Relaxed structures from a DFT study of Ni at the coincidence interface of Rh(111) with O-terminated α-quartz SiO2(0001)

They can include metastable forms and reference structures, such as a clean host or a free molecule. Learned potentials proposed many of the starting structures, and made any amorphous part.

A slab (NiO48Rh91Si20, net moment 9.1 μB), relaxed in r2SCAN with the first 25 atoms held:
160
Lattice="9.4058 2.3273 0 -6.7184 6.982 0 0 0 39.36" pbc="T T F"
Si 6.759 2.801 15.211
Si -1.368 5.138 15.159
Si 3.538 5.823 15.162
Si 2.086 1.313 15.308
O 3.373 4.377 15.846
O -1.417 3.805 16.044
O 6.399 4.162 15.973
O -1.533 6.417 16.189
O -4.511 6.906 16.183
O 1.36 2.375 16.344
O -0.164 8.589 16.314
O 3.611 6.901 16.414
Rh -2.983 6.443 17.659
Rh 3.714 4.147 17.835
Rh -0.254 1.803 17.93
Rh 5.121 1.808 17.916
Rh 1.062 4.144 17.946
Rh 6.403 4.155 17.924
Rh -0.327 6.392 17.92
Rh 5.032 6.444 17.935
Rh -5.687 6.505 17.917
Rh 1.053 8.769 17.938
Rh 2.431 1.874 18.037
Rh -1.655 4.065 17.965
Rh 2.333 6.461 17.959
O -1.009 1.523 6.525
O 3.761 2.566 6.52
O -4.144 4.892 6.538
O 0.378 6.11 6.5
O 3.199 3.738 7.467
O -4.7 6.042 7.515
O -0.066 7.271 7.524
O -1.518 2.645 7.561
Si 0.858 6.036 8.042
Si -0.591 1.414 8.085
Si 4.126 2.559 8.097
Si -3.8 4.827 8.118
O 2.369 6.276 8.489
O 0.897 1.685 8.584
O 5.584 2.908 8.635
O -2.351 5.137 8.697
O 3.456 1.509 9.121
O 8.156 2.642 9.065
O 0.23 5.002 9.105
O 4.898 6.103 9.115
Si 1.97 1.363 9.741
Si 6.691 2.545 9.747
Si 3.395 5.959 9.69
Si -1.219 4.814 9.791
O 3.217 4.478 10.314
O -4.935 6.85 10.318
O -0.269 8.047 10.334
O -1.294 3.297 10.352
O 3.126 7.01 10.891
O 1.786 2.401 10.974
O 6.607 3.58 10.986
O -1.405 5.822 11.043
Si -5.677 6.042 11.51
Si -2.097 2.58 11.568
Si 2.479 3.737 11.559
Si -0.883 7.244 11.598
O -3.242 3.576 12.082
O 1.358 4.684 12.22
O 2.533 9.227 12.166
O -2.122 8.008 12.301
O 3.555 3.381 12.707
O -4.617 5.713 12.671
O 0.303 7.035 12.677
O -1.086 2.245 12.791
Si -3.703 4.544 13.283
Si -0.312 0.956 13.398
Si 4.353 2.175 13.425
Si 1.047 5.782 13.367
O 5.796 2.666 13.923
O 1.147 1.295 13.987
O -2.453 5.268 13.987
O 2.384 6.27 14.119
O 4.922 5.984 14.359
O 0.096 5.159 14.495
O 8.266 2.673 14.641
O 3.553 1.639 14.726
Rh 5.074 3.373 20.045
Rh 7.77 3.383 20.047
Rh 1.03 5.692 20.043
Rh 1.056 1.027 20.119
Rh 3.757 1.039 20.053
Rh -3.014 3.373 20.057
Rh -0.313 3.374 20.118
Rh 2.403 3.379 20.122
Rh -4.314 5.701 20.072
Rh -1.671 5.695 20.063
Rh 3.727 5.69 20.123
Rh -0.296 8.008 20.128
Rh 2.403 8.038 20.058
Rh -1.639 2.573 22.277
Rh 1.047 2.578 22.289
Rh 3.738 2.573 22.26
Rh 6.425 2.576 22.284
Rh 9.105 2.571 22.258
Rh -2.987 4.917 22.255
Rh -0.308 4.899 22.292
Rh 2.388 4.909 22.282
Rh 5.078 4.901 22.266
Rh -4.326 7.228 22.269
Rh -1.628 7.231 22.296
Rh 1.042 7.224 22.275
Rh 3.732 7.228 22.295
Rh -0.296 1.8 24.472
Rh 2.397 1.798 24.476
Rh 5.078 1.798 24.48
Rh -1.652 4.129 24.477
Rh 1.044 4.13 24.475
Rh 3.736 4.122 24.468
Rh 6.418 4.129 24.466
Rh -5.671 6.454 24.471
Rh -2.984 6.457 24.477
Rh -0.297 6.453 24.49
Rh 2.392 6.458 24.474
Rh 5.077 6.455 24.472
Rh 1.045 8.784 24.475
Rh 1.044 1.031 26.668
Rh 3.734 1.022 26.674
Rh -2.98 3.353 26.658
Rh -0.294 3.35 26.681
Rh 2.384 3.361 26.668
Rh 5.075 3.353 26.673
Rh 7.767 3.357 26.67
Rh -4.329 5.679 26.68
Rh -1.635 5.679 26.689
Rh 1.044 5.687 26.671
Rh 3.736 5.68 26.683
Rh -0.294 8.014 26.698
Rh 2.396 8.013 26.668
Rh -1.643 2.589 28.857
Rh 1.057 2.576 28.859
Rh 3.731 2.586 28.86
Rh 6.416 2.581 28.863
Rh 9.102 2.578 28.854
Rh -2.981 4.906 28.857
Rh -0.295 4.91 28.866
Rh 2.401 4.902 28.854
Rh 5.072 4.898 28.854
Rh -4.319 7.234 28.857
Rh -1.641 7.236 28.891
Rh 1.047 7.231 28.86
Rh 3.737 7.231 28.855
Rh -0.3 1.803 31.009
Rh 2.387 1.818 31.011
Rh 5.049 1.946 31.036
Rh -1.637 4.125 31.022
Rh 1.071 4.12 31.009
Ni 3.72 4.14 30.988
Rh 6.415 4.14 31.01
Rh -3.074 6.4 31.046
Rh 2.419 6.446 31.007
Rh 5.067 6.43 31.009
Rh -5.683 6.461 31.012
Rh 1.046 8.787 31.019
Rh -0.192 6.405 31.053
Rh -1.641 7.269 32.841
